Relaxed structures from a DFT study of Si(OEt)4 adsorbed on bare rutile TiO2(110)

They can include metastable forms and reference structures, such as a clean host or a free molecule. Learned potentials proposed many of the starting structures, and made any amorphous part.

A slab (C8H32O82SiTi36), relaxed in r2SCAN+rVV10 with the first 54 atoms held:
159
Lattice="10.9719 0 0 3.3121 10.4601 0 0 0 34" pbc="T T F"
H 0.693 0.504 5
H 3.074 2.247 5
H 5.455 3.991 5
H 7.835 5.734 5
H 10.216 7.477 5
H 12.597 9.221 5
H 6.201 1.511 5.433
O 2.484 1.582 5.391
O 4.865 3.325 5.391
H 8.581 3.255 5.433
H 10.962 4.998 5.433
O 7.245 5.068 5.391
H 2.371 6.741 5.433
O 9.626 6.812 5.391
H 4.751 8.485 5.433
O 12.007 8.555 5.391
H 7.132 10.228 5.433
O 3.415 10.299 5.391
O 6.676 0.872 6.001
O 9.057 2.615 6.001
O 11.438 4.358 6.001
O 2.846 6.102 6.001
O 5.227 7.845 6.001
O 7.608 9.588 6.001
Ti 0 0 7.27
Ti 5.486 0 7.27
O 9.032 0.152 7.27
O 4.321 1.591 7.27
Ti 2.381 1.743 7.27
Ti 7.867 1.743 7.27
O 11.413 1.895 7.27
O 6.701 3.335 7.27
Ti 4.761 3.487 7.27
Ti 10.247 3.487 7.27
O 2.821 3.639 7.27
O 9.082 5.078 7.27
Ti 1.656 5.23 7.27
Ti 7.142 5.23 7.27
O 5.202 5.382 7.27
O 11.463 6.821 7.27
Ti 4.037 6.973 7.27
Ti 9.523 6.973 7.27
O 7.583 7.125 7.27
O 2.871 8.565 7.27
Ti 6.417 8.717 7.27
Ti 11.903 8.717 7.27
O 9.963 8.869 7.27
O 5.252 10.308 7.27
O 6.676 0.872 8.538
O 9.057 2.615 8.538
O 11.438 4.358 8.538
O 2.846 6.102 8.538
O 5.227 7.845 8.538
O 7.608 9.588 8.538
O 0.037 0.002 9.327
O 2.384 1.718 9.327
O 4.766 3.464 9.301
O 7.164 5.22 9.297
O 9.542 6.961 9.297
O 11.94 8.716 9.3
Ti 5.968 4.315 10.434
Ti 10.764 7.831 10.433
Ti 3.56 2.566 10.486
O 7.117 2.772 10.544
O 2.429 4.183 10.549
O 9.499 4.52 10.548
O 4.811 5.921 10.535
Ti 8.363 6.077 10.462
O 11.884 6.264 10.546
O 7.197 7.664 10.537
O 9.578 9.413 10.533
Ti 13.163 9.593 10.487
O 8.643 0.699 10.55
Ti 1.225 0.841 10.576
O 4.741 1.025 10.562
O 11.019 2.443 10.569
O 3.296 8 10.561
O 5.676 9.741 10.58
Ti 6.699 0.848 10.665
Ti 9.082 2.592 10.666
Ti 11.46 4.338 10.666
Ti 2.873 6.081 10.664
Ti 5.255 7.816 10.666
Ti 7.637 9.565 10.666
O 4.791 3.485 11.825
O 7.156 5.222 11.835
O 9.539 6.97 11.835
O 11.903 8.709 11.824
O 2.405 1.751 11.885
O 3.32 10.438 11.885
O 6.697 0.857 12.52
O 9.053 2.62 12.518
O 11.442 4.372 12.516
O 2.866 6.086 12.518
O 5.263 7.802 12.517
O 7.651 9.553 12.517
Ti 4.783 3.471 13.605
Ti 7.163 5.217 13.622
Ti 9.539 6.969 13.621
Ti 11.919 8.714 13.605
Ti 2.388 1.748 13.769
Ti 3.342 10.436 13.77
O 9.06 0.089 13.945
O 4.332 1.633 13.939
O 11.432 1.849 13.883
O 2.887 3.622 13.909
O 2.844 8.56 13.901
O 5.271 10.333 13.879
Ti 7.884 1.739 13.983
O 6.698 3.367 13.962
Ti 10.261 3.484 13.969
O 9.072 5.11 13.964
Ti 1.668 5.242 13.977
O 5.257 5.331 13.971
Ti 4.066 6.945 13.98
O 11.446 6.851 13.963
O 7.631 7.072 13.972
Ti 6.444 8.702 13.969
O 10.006 8.815 13.969
Ti 8.823 10.447 13.982
O 6.695 0.863 15.065
O 9.089 2.593 15.056
O 11.474 4.327 15.051
O 2.864 6.093 15.069
O 5.227 7.86 15.053
O 7.614 9.592 15.054
O 2.205 1.762 16.043
O 3.523 10.414 16.038
H 3.07 3.628 16.179
H 13.619 8.554 16.169
H 4.934 1.877 16.391
H 11.764 10.313 16.394
C 2.992 2.752 16.818
C 13.704 9.427 16.811
Si 1.206 0.858 17.029
C 4.335 2.211 17.237
H 11.018 3.621 17.154
H 5.688 8.527 17.225
C 12.365 9.975 17.237
H 7.102 9.567 17.332
H 9.577 2.645 17.414
H 2.393 3.032 17.686
H 4.88 3.008 17.75
H 3.332 9.139 17.677
H 11.819 9.18 17.751
H 9.171 0.346 17.932
H 4.226 1.377 17.931
C 10.528 2.944 17.858
C 6.198 9.256 17.859
O 11.338 1.775 18.044
O 5.353 10.4 18.048
H 9.7 4.487 19.091
H 7.173 7.809 19.1
C 10.328 3.601 19.202
C 6.522 8.678 19.214
H 11.283 3.908 19.632
H 5.614 8.363 19.731
H 7.033 9.413 19.838
H 9.842 2.917 19.899

A slab (C8H32O82SiTi36), relaxed in r2SCAN+rVV10 with the first 54 atoms held:
159
Lattice="10.9719 0 0 3.3121 10.4601 0 0 0 34" pbc="T T F"
H 0.693 0.504 5
H 3.074 2.247 5
H 5.455 3.991 5
H 7.835 5.734 5
H 10.216 7.477 5
H 12.597 9.221 5
H 6.201 1.511 5.433
O 2.484 1.582 5.391
O 4.865 3.325 5.391
H 8.581 3.255 5.433
H 10.962 4.998 5.433
O 7.245 5.068 5.391
H 2.371 6.741 5.433
O 9.626 6.812 5.391
H 4.751 8.485 5.433
O 12.007 8.555 5.391
H 7.132 10.228 5.433
O 3.415 10.299 5.391
O 6.676 0.872 6.001
O 9.057 2.615 6.001
O 11.438 4.358 6.001
O 2.846 6.102 6.001
O 5.227 7.845 6.001
O 7.608 9.588 6.001
Ti 0 0 7.27
Ti 5.486 0 7.27
O 9.032 0.152 7.27
O 4.321 1.591 7.27
Ti 2.381 1.743 7.27
Ti 7.867 1.743 7.27
O 11.413 1.895 7.27
O 6.701 3.335 7.27
Ti 4.761 3.487 7.27
Ti 10.247 3.487 7.27
O 2.821 3.639 7.27
O 9.082 5.078 7.27
Ti 1.656 5.23 7.27
Ti 7.142 5.23 7.27
O 5.202 5.382 7.27
O 11.463 6.821 7.27
Ti 4.037 6.973 7.27
Ti 9.523 6.973 7.27
O 7.583 7.125 7.27
O 2.871 8.565 7.27
Ti 6.417 8.717 7.27
Ti 11.903 8.717 7.27
O 9.963 8.869 7.27
O 5.252 10.308 7.27
O 6.676 0.872 8.538
O 9.057 2.615 8.538
O 11.438 4.358 8.538
O 2.846 6.102 8.538
O 5.227 7.845 8.538
O 7.608 9.588 8.538
O 2.4 1.729 9.298
O 4.796 3.484 9.299
O 7.18 5.229 9.323
O 9.527 6.95 9.324
O 11.911 8.692 9.3
O 3.335 10.449 9.298
Ti 3.622 2.598 10.434
Ti 13.109 9.548 10.434
O 8.642 0.69 10.532
Ti 1.224 0.842 10.463
O 4.743 1.032 10.548
O 11.028 2.434 10.537
O 2.436 4.18 10.535
Ti 6.022 4.359 10.481
O 4.811 5.928 10.546
Ti 10.708 7.79 10.485
O 7.126 2.772 10.566
O 9.505 4.509 10.582
Ti 8.368 6.072 10.569
O 11.885 6.254 10.562
O 7.191 7.674 10.566
O 3.289 8.002 10.55
O 9.57 9.411 10.552
O 5.668 9.748 10.552
Ti 6.703 0.848 10.666
Ti 9.086 2.585 10.67
Ti 11.468 4.33 10.669
Ti 2.872 6.077 10.665
Ti 5.252 7.82 10.671
Ti 7.633 9.565 10.67
O 2.399 1.736 11.837
O 4.761 3.475 11.821
O 11.93 8.721 11.823
O 3.325 10.454 11.837
O 7.136 5.229 11.876
O 9.557 6.965 11.878
O 6.7 0.853 12.518
O 9.1 2.562 12.52
O 11.482 4.32 12.522
O 2.869 6.082 12.522
O 5.23 7.843 12.523
O 7.611 9.598 12.521
Ti 2.405 1.722 13.623
Ti 4.779 3.476 13.601
Ti 11.917 8.71 13.604
Ti 3.328 10.453 13.623
Ti 7.154 5.221 13.754
Ti 9.557 6.945 13.762
O 6.683 3.341 13.895
O 9.066 5.07 13.862
O 5.214 5.315 13.927
O 11.493 6.86 13.912
O 7.641 7.1 13.899
O 10.021 8.833 13.912
O 9.085 0.101 13.974
O 4.308 1.616 13.959
Ti 7.889 1.725 13.981
O 11.466 1.842 13.977
Ti 10.273 3.466 13.978
O 2.865 3.577 13.973
Ti 1.692 5.2 13.983
Ti 4.041 6.977 13.981
O 2.866 8.598 13.962
Ti 6.44 8.707 13.985
O 5.238 10.333 13.969
Ti 8.814 10.451 13.982
O 6.693 0.865 15.063
O 9.064 2.621 15.063
O 11.434 4.375 15.062
O 2.865 6.089 15.074
O 5.261 7.806 15.065
O 7.633 9.572 15.06
O 7.187 5.37 16.006
O 9.539 6.757 16.001
H 5.752 2.95 16.069
H 10.832 9.284 16.149
H 5.139 5.425 16.297
H 11.582 6.855 16.256
C 5.999 4.993 16.804
C 10.706 7.199 16.802
Si 8.246 6.272 16.931
C 5.873 3.504 16.998
H 9.01 3.56 17.137
C 10.713 8.687 17.052
H 6.6 10.027 17.348
H 5.571 7.774 17.441
H 6.747 3.086 17.494
H 11.283 4.427 17.545
O 7.622 7.624 17.505
H 9.787 9.01 17.527
H 4.997 3.316 17.623
H 10.663 6.656 17.744
H 11.548 8.911 17.721
H 6.09 5.474 17.781
C 9.241 4.006 18.107
C 6.396 8.038 18.106
O 8.735 5.356 18.169
C 6.445 9.534 18.308
H 11.052 2.925 18.432
C 10.73 3.966 18.364
H 5.506 9.882 18.743
H 8.705 3.449 18.881
H 7.262 9.808 18.978
H 6.273 7.515 19.061
H 10.976 4.464 19.304

A slab (C8H32O82SiTi36), relaxed in r2SCAN+rVV10 with the first 54 atoms held:
159
Lattice="10.9719 0 0 3.3121 10.4601 0 0 0 34" pbc="T T F"
H 0.693 0.504 5
H 3.074 2.247 5
H 5.455 3.991 5
H 7.835 5.734 5
H 10.216 7.477 5
H 12.597 9.221 5
H 6.201 1.511 5.433
O 2.484 1.582 5.391
O 4.865 3.325 5.391
H 8.581 3.255 5.433
H 10.962 4.998 5.433
O 7.245 5.068 5.391
H 2.371 6.741 5.433
O 9.626 6.812 5.391
H 4.751 8.485 5.433
O 12.007 8.555 5.391
H 7.132 10.228 5.433
O 3.415 10.299 5.391
O 6.676 0.872 6.001
O 9.057 2.615 6.001
O 11.438 4.358 6.001
O 2.846 6.102 6.001
O 5.227 7.845 6.001
O 7.608 9.588 6.001
Ti 0 0 7.27
Ti 5.486 0 7.27
O 9.032 0.152 7.27
O 4.321 1.591 7.27
Ti 2.381 1.743 7.27
Ti 7.867 1.743 7.27
O 11.413 1.895 7.27
O 6.701 3.335 7.27
Ti 4.761 3.487 7.27
Ti 10.247 3.487 7.27
O 2.821 3.639 7.27
O 9.082 5.078 7.27
Ti 1.656 5.23 7.27
Ti 7.142 5.23 7.27
O 5.202 5.382 7.27
O 11.463 6.821 7.27
Ti 4.037 6.973 7.27
Ti 9.523 6.973 7.27
O 7.583 7.125 7.27
O 2.871 8.565 7.27
Ti 6.417 8.717 7.27
Ti 11.903 8.717 7.27
O 9.963 8.869 7.27
O 5.252 10.308 7.27
O 6.676 0.872 8.538
O 9.057 2.615 8.538
O 11.438 4.358 8.538
O 2.846 6.102 8.538
O 5.227 7.845 8.538
O 7.608 9.588 8.538
O 2.42 1.734 9.299
O 4.803 3.48 9.323
O 7.152 5.199 9.325
O 9.535 6.943 9.301
O 11.931 8.7 9.298
O 3.335 10.44 9.298
Ti 1.245 0.847 10.435
Ti 10.737 7.796 10.435
O 8.649 0.687 10.531
O 11.03 2.433 10.527
Ti 3.647 2.604 10.48
O 2.433 4.181 10.539
Ti 8.336 6.039 10.483
O 7.193 7.666 10.538
O 9.577 9.403 10.526
Ti 13.136 9.547 10.463
O 4.747 1.025 10.573
O 7.127 2.764 10.593
Ti 5.994 4.319 10.564
O 9.504 4.508 10.574
O 4.812 5.926 10.555
O 11.882 6.254 10.558
O 3.292 8.001 10.559
O 5.676 9.745 10.557
Ti 6.714 0.831 10.671
Ti 9.095 2.576 10.674
Ti 11.47 4.325 10.668
Ti 2.879 6.065 10.672
Ti 5.261 7.81 10.669
Ti 7.64 9.555 10.665
O 2.377 1.738 11.82
O 9.543 6.982 11.823
O 11.918 8.707 11.837
O 3.329 10.453 11.837
O 4.754 3.485 11.877
O 7.16 5.244 11.88
O 6.73 0.799 12.518
O 9.12 2.554 12.522
O 11.476 4.32 12.522
O 2.868 6.079 12.523
O 5.252 7.822 12.522
O 7.645 9.546 12.517
Ti 2.402 1.726 13.6
Ti 9.544 6.956 13.603
Ti 11.934 8.69 13.623
Ti 3.339 10.436 13.623
Ti 4.794 3.448 13.747
O 6.716 3.322 13.811
Ti 7.179 5.195 13.756
O 4.306 1.577 13.867
O 9.112 5.097 13.885
O 5.247 10.326 13.947
O 9.09 0.084 13.986
Ti 7.9 1.712 13.989
O 11.463 1.824 13.984
Ti 10.286 3.446 13.986
O 2.849 3.556 13.962
Ti 1.676 5.208 13.987
O 5.254 5.319 13.969
O 11.462 6.84 13.952
Ti 4.07 6.952 13.985
O 7.663 7.082 13.96
O 2.87 8.58 13.96
Ti 6.446 8.704 13.986
O 10.029 8.806 13.983
Ti 8.843 10.418 13.975
O 6.675 0.883 15.061
O 9.059 2.627 15.065
O 11.453 4.345 15.075
O 2.869 6.077 15.059
O 5.254 7.837 15.053
O 7.631 9.586 15.068
O 4.945 3.431 16.025
O 7.124 5.025 16.004
H 4.186 1.523 16.056
H 9.156 5.288 16.117
H 8.056 7.541 16.53
H 2.322 3.195 16.601
C 4.302 2.33 16.77
C 8.31 5.405 16.789
Si 5.789 4.571 16.885
H 3.509 8.078 17.011
O 4.996 5.917 17.234
C 8.198 6.811 17.328
C 2.979 2.758 17.356
H 2.952 5.694 17.355
H 5.004 2.001 17.533
H 8.426 4.661 17.577
H 2.484 1.879 17.776
C 3.764 6.158 17.917
H 9.12 7.055 17.862
H 7.361 6.915 18.02
C 3.553 7.649 18.012
H 3.108 3.484 18.16
O 6.265 3.809 18.236
H 2.617 7.861 18.533
H 4.372 8.125 18.554
H 3.81 5.705 18.917
C 6.442 4.387 19.527
H 6.101 5.428 19.525
H 7.514 4.389 19.751
H 4.616 3.586 20.344
H 6.029 2.54 20.547
C 5.687 3.575 20.555
H 5.846 3.987 21.553

A slab (C8H32O82SiTi36), relaxed in r2SCAN+rVV10 with the first 54 atoms held:
159
Lattice="10.9719 0 0 3.3121 10.4601 0 0 0 34" pbc="T T F"
H 0.693 0.504 5
H 3.074 2.247 5
H 5.455 3.991 5
H 7.835 5.734 5
H 10.216 7.477 5
H 12.597 9.221 5
H 6.201 1.511 5.433
O 2.484 1.582 5.391
O 4.865 3.325 5.391
H 8.581 3.255 5.433
H 10.962 4.998 5.433
O 7.245 5.068 5.391
H 2.371 6.741 5.433
O 9.626 6.812 5.391
H 4.751 8.485 5.433
O 12.007 8.555 5.391
H 7.132 10.228 5.433
O 3.415 10.299 5.391
O 6.676 0.872 6.001
O 9.057 2.615 6.001
O 11.438 4.358 6.001
O 2.846 6.102 6.001
O 5.227 7.845 6.001
O 7.608 9.588 6.001
Ti 0 0 7.27
Ti 5.486 0 7.27
O 9.032 0.152 7.27
O 4.321 1.591 7.27
Ti 2.381 1.743 7.27
Ti 7.867 1.743 7.27
O 11.413 1.895 7.27
O 6.701 3.335 7.27
Ti 4.761 3.487 7.27
Ti 10.247 3.487 7.27
O 2.821 3.639 7.27
O 9.082 5.078 7.27
Ti 1.656 5.23 7.27
Ti 7.142 5.23 7.27
O 5.202 5.382 7.27
O 11.463 6.821 7.27
Ti 4.037 6.973 7.27
Ti 9.523 6.973 7.27
O 7.583 7.125 7.27
O 2.871 8.565 7.27
Ti 6.417 8.717 7.27
Ti 11.903 8.717 7.27
O 9.963 8.869 7.27
O 5.252 10.308 7.27
O 6.676 0.872 8.538
O 9.057 2.615 8.538
O 11.438 4.358 8.538
O 2.846 6.102 8.538
O 5.227 7.845 8.538
O 7.608 9.588 8.538
O 2.402 1.736 9.292
O 4.792 3.491 9.298
O 7.16 5.225 9.314
O 9.525 6.956 9.296
O 11.923 8.707 9.292
O 3.331 10.448 9.301
Ti 3.629 2.64 10.416
Ti 10.689 7.811 10.415
O 8.639 0.695 10.543
Ti 1.219 0.869 10.458
O 4.75 1.034 10.541
O 11.021 2.439 10.537
O 2.424 4.186 10.543
O 11.877 6.246 10.546
O 9.573 9.422 10.541
Ti 13.102 9.57 10.464
Ti 6.684 0.87 10.588
O 7.125 2.76 10.559
Ti 6.029 4.404 10.581
Ti 11.449 4.353 10.606
O 9.514 4.508 10.564
O 4.796 5.936 10.564
Ti 8.288 6.053 10.58
O 7.188 7.688 10.567
O 3.286 8.003 10.555
O 5.672 9.751 10.552
Ti 9.073 2.603 10.688
Ti 2.859 6.091 10.672
Ti 5.237 7.841 10.672
Ti 7.622 9.579 10.672
O 0.018 0 11.828
O 2.392 1.739 11.83
O 4.761 3.467 11.83
O 7.155 5.225 11.843
O 9.566 6.973 11.82
O 11.924 8.7 11.828
O 6.694 0.874 12.516
O 9.078 2.596 12.544
O 11.449 4.318 12.528
O 2.837 6.092 12.535
O 5.22 7.857 12.53
O 7.622 9.614 12.528
Ti 10.969 0.012 13.62
Ti 2.405 1.732 13.615
Ti 4.784 3.489 13.625
Ti 9.528 6.954 13.617
Ti 11.919 8.698 13.617
O 7.655 7.14 13.843
O 9.063 0.126 13.893
O 4.298 1.605 13.944
Ti 7.775 1.685 13.859
O 6.67 3.329 13.945
Ti 10.337 3.551 13.895
O 9.112 5.105 13.897
O 5.18 5.319 13.912
O 11.463 6.855 13.949
O 10.009 8.83 13.929
O 11.446 1.857 13.969
O 2.859 3.587 13.972
Ti 1.71 5.247 13.998
Ti 4.061 6.975 13.994
O 2.866 8.612 13.953
Ti 6.42 8.709 13.983
O 5.232 10.343 13.964
Ti 8.78 10.42 13.995
Ti 7.144 5.251 14.133
O 6.711 0.848 15.048
O 11.44 4.359 15.051
O 2.857 6.116 15.089
O 5.267 7.811 15.073
O 7.62 9.567 15.084
O 9.066 2.574 15.184
O 7.213 5.434 15.868
H 10.44 0.104 16.058
H 9.012 7.578 16.08
H 11.517 9.326 16.094
H 5.01 2.516 16.164
H 9.771 5.965 16.428
H 12.919 8.242 16.449
Si 8.891 2.479 16.822
C 9.067 6.728 16.769
C 12.332 9.098 16.792
H 11.773 2.725 16.903
C 7.691 6.128 17.002
C 13.197 10.324 16.98
C 5.043 2.777 17.224
H 6.957 6.907 17.238
O 7.426 2.973 17.265
H 4.969 3.861 17.334
O 9.085 0.96 17.365
H 12.065 5.123 17.43
O 9.944 3.5 17.519
H 6.442 1.187 17.625
H 4.18 2.311 17.705
H 9.451 7.126 17.711
H 11.855 8.83 17.737
C 6.33 2.256 17.823
C 11.303 3.15 17.798
H 7.723 5.402 17.819
H 13.953 10.148 17.752
C 12.052 4.386 18.234
H 2.112 4.134 18.484
H 11.315 2.388 18.587
H 6.339 2.411 18.907
H 11.578 4.825 19.114

A slab (C8H32O82SiTi36), relaxed in r2SCAN+rVV10 with the first 54 atoms held:
159
Lattice="10.9719 0 0 3.3121 10.4601 0 0 0 34" pbc="T T F"
H 0.693 0.504 5
H 3.074 2.247 5
H 5.455 3.991 5
H 7.835 5.734 5
H 10.216 7.477 5
H 12.597 9.221 5
H 6.201 1.511 5.433
O 2.484 1.582 5.391
O 4.865 3.325 5.391
H 8.581 3.255 5.433
H 10.962 4.998 5.433
O 7.245 5.068 5.391
H 2.371 6.741 5.433
O 9.626 6.812 5.391
H 4.751 8.485 5.433
O 12.007 8.555 5.391
H 7.132 10.228 5.433
O 3.415 10.299 5.391
O 6.676 0.872 6.001
O 9.057 2.615 6.001
O 11.438 4.358 6.001
O 2.846 6.102 6.001
O 5.227 7.845 6.001
O 7.608 9.588 6.001
Ti 0 0 7.27
Ti 5.486 0 7.27
O 9.032 0.152 7.27
O 4.321 1.591 7.27
Ti 2.381 1.743 7.27
Ti 7.867 1.743 7.27
O 11.413 1.895 7.27
O 6.701 3.335 7.27
Ti 4.761 3.487 7.27
Ti 10.247 3.487 7.27
O 2.821 3.639 7.27
O 9.082 5.078 7.27
Ti 1.656 5.23 7.27
Ti 7.142 5.23 7.27
O 5.202 5.382 7.27
O 11.463 6.821 7.27
Ti 4.037 6.973 7.27
Ti 9.523 6.973 7.27
O 7.583 7.125 7.27
O 2.871 8.565 7.27
Ti 6.417 8.717 7.27
Ti 11.903 8.717 7.27
O 9.963 8.869 7.27
O 5.252 10.308 7.27
O 6.676 0.872 8.538
O 9.057 2.615 8.538
O 11.438 4.358 8.538
O 2.846 6.102 8.538
O 5.227 7.845 8.538
O 7.608 9.588 8.538
O 0.027 0.006 9.295
O 2.397 1.738 9.315
O 4.761 3.475 9.292
O 7.173 5.241 9.289
O 9.538 6.973 9.311
O 11.904 8.702 9.292
Ti 5.994 4.373 10.385
Ti 13.082 9.567 10.39
O 8.638 0.706 10.538
Ti 1.22 0.873 10.509
Ti 3.572 2.606 10.507
O 7.131 2.776 10.524
O 9.5 4.505 10.547
O 4.801 5.933 10.545
O 11.893 6.258 10.546
O 3.289 7.996 10.53
O 4.738 1.032 10.554
O 11.017 2.444 10.554
Ti 9.064 2.61 10.576
O 2.431 4.192 10.561
Ti 2.853 6.112 10.579
Ti 8.408 6.146 10.577
O 7.173 7.681 10.564
Ti 10.66 7.804 10.581
O 9.568 9.435 10.563
O 5.668 9.746 10.555
Ti 6.684 0.869 10.66
Ti 11.446 4.357 10.678
Ti 5.242 7.835 10.676
Ti 7.614 9.588 10.665
O 4.815 3.474 11.81
O 7.142 5.212 11.818
O 9.534 6.972 11.842
O 11.942 8.716 11.822
O 3.327 10.425 11.824
O 2.393 1.734 11.87
O 6.683 0.895 12.525
O 9.056 2.614 12.505
O 11.426 4.382 12.53
O 2.842 6.132 12.518
O 5.215 7.854 12.542
O 7.604 9.597 12.529
Ti 4.783 3.492 13.589
Ti 7.162 5.236 13.604
Ti 11.906 8.71 13.608
Ti 3.328 10.442 13.605
Ti 2.374 1.785 13.754
Ti 10.135 3.433 13.831
O 2.877 3.668 13.78
Ti 1.755 5.321 13.832
O 9.066 0.11 13.943
O 11.396 1.856 13.855
O 9.063 5.077 13.932
O 5.244 5.349 13.937
O 7.574 7.071 13.935
O 10.033 8.874 13.906
O 4.295 1.641 13.952
Ti 7.834 1.714 13.988
O 6.686 3.373 13.959
O 11.482 6.848 13.961
Ti 4.08 6.997 14.017
O 2.854 8.599 13.981
Ti 6.429 8.722 13.986
O 5.229 10.36 13.988
Ti 8.8 10.448 13.965
Ti 9.528 6.981 14.174
O 9.062 2.62 15.026
O 2.858 6.069 15.045
O 6.668 0.863 15.078
O 5.248 7.858 15.096
O 7.636 9.574 15.068
O 11.536 4.186 15.151
O 2.225 2.236 15.921
O 9.474 7.032 15.933
H 10.448 0.975 16.103
H 5.017 2.299 16.265
Si 1.116 3.38 16.453
H 3.267 0.586 16.569
C 3.081 1.598 16.927
H 7.781 7.685 16.865
H 11.833 6.128 17.007
H 9.489 9.506 16.983
C 4.366 2.363 17.138
C 8.824 7.458 17.111
C 10.551 1.226 17.164
O 10.959 2.588 17.299
H 8.465 1.655 17.395
H 4.161 3.404 17.387
O 1.893 4.381 17.45
H 0.351 0.579 17.598
C 9.521 8.673 17.687
C 12.391 5.678 17.835
H 8.843 6.62 17.816
H 12.226 10.443 17.759
C 9.225 1.025 17.855
H 2.503 1.546 17.855
H 10.564 8.442 17.912
H 4.915 1.909 17.967
H 2.307 6.291 18.007
H 9.03 8.978 18.614
H 9.303 1.271 18.915
H 10.652 4.967 18.893
C 11.535 5.582 19.079
H 11.207 6.576 19.391
H 12.096 5.131 19.899

The free adsorbate (C8H20O4Si), relaxed in r2SCAN+rVV10:
33
C8H20O4Si
Si -0.009 -0.007 -0.336
C -2.36 2.679 1.334
C -1.578 2.086 0.187
O -0.787 1.003 0.677
H -1.684 3.031 2.114
H -3.024 1.932 1.77
H -2.963 3.52 0.988
H -0.923 2.841 -0.264
H -2.254 1.729 -0.599
C 3.257 1.166 -0.604
C 1.904 1.778 -0.898
O 0.976 0.793 -1.352
H 3.972 1.944 -0.326
H 3.188 0.456 0.221
H 3.638 0.646 -1.483
H 1.514 2.284 -0.007
H 1.985 2.523 -1.694
C 2.404 -2.633 1.331
C 1.572 -2.087 0.195
O 0.773 -1.009 0.682
H 3.067 -1.861 1.724
H 1.762 -2.976 2.142
H 3.012 -3.472 0.988
H 2.215 -1.737 -0.621
H 0.92 -2.868 -0.214
C -3.274 -1.187 -0.577
C -1.923 -1.8 -0.878
O -0.998 -0.816 -1.341
H -3.661 -0.671 -1.456
H -3.986 -1.964 -0.291
H -3.2 -0.473 0.244
H -1.527 -2.301 0.014
H -2.008 -2.548 -1.67
